Relaxed crystal structures

LiBrF6 (Fm-3m), relaxed in r2SCAN:
{"group": "Fm-3m", "cell": {"a": 7.8}, "sites": [["Li", "4a", 0, 0, 0], ["Br", "4b", 0.5, 0.5, 0.5], ["F", "24e", 0.2601, 0, 0]]}

CaZrF6 (Fm-3m), relaxed in r2SCAN:
{"group": "Fm-3m", "cell": {"a": 8.533}, "sites": [["Ca", "4a", 0, 0, 0], ["Zr", "4b", 0.5, 0.5, 0.5], ["F", "24e", 0.2639, 0, 0]]}

FeZrF6 (Fm-3m), relaxed in r2SCAN:
{"group": "Fm-3m", "cell": {"a": 8.136}, "sites": [["Fe", "4a", 0, 0, 0], ["Zr", "4b", 0.5, 0.5, 0.5], ["F", "24e", 0.2524, 0, 0]]}

ZrVF6 (Fm-3m), relaxed in r2SCAN:
{"group": "Fm-3m", "cell": {"a": 8.14}, "sites": [["V", "4a", 0, 0, 0], ["Zr", "4b", 0.5, 0.5, 0.5], ["F", "24e", 0.2523, 0, 0]]}

ScNbF6 (Fm-3m), relaxed in r2SCAN:
{"group": "Fm-3m", "cell": {"a": 8.188}, "sites": [["Sc", "4a", 0, 0, 0], ["Nb", "4b", 0.5, 0.5, 0.5], ["F", "24e", 0.2465, 0, 0]]}

ScWF6 (Fm-3m), relaxed in r2SCAN:
{"group": "Fm-3m", "cell": {"a": 8.13}, "sites": [["Sc", "4a", 0, 0, 0], ["W", "4b", 0.5, 0.5, 0.5], ["F", "24e", 0.2479, 0, 0]]}

HfVF6 (Fm-3m), relaxed in r2SCAN:
{"group": "Fm-3m", "cell": {"a": 8.125}, "sites": [["V", "4a", 0, 0, 0], ["Hf", "4b", 0.5, 0.5, 0.5], ["F", "24e", 0.2538, 0, 0]]}

Pt6BeB (Fm-3m), no spin, relaxed in r2SCAN:
{"group": "Fm-3m", "cell": {"a": 8.237}, "sites": [["Be", "4a", 0, 0, 0], ["B", "4b", 0.5, 0.5, 0.5], ["Pt", "24e", 0.2525, 0, 0]]}

ScIrF6 (Fm-3m), relaxed in r2SCAN:
{"group": "Fm-3m", "cell": {"a": 8.006}, "sites": [["Sc", "4a", 0, 0, 0], ["Ir", "4b", 0.5, 0.5, 0.5], ["F", "24e", 0.2507, 0, 0]]}

InIrF6 (Fm-3m), relaxed in r2SCAN:
{"group": "Fm-3m", "cell": {"a": 8.127}, "sites": [["In", "4a", 0, 0, 0], ["Ir", "4b", 0.5, 0.5, 0.5], ["F", "24e", 0.2533, 0, 0]]}
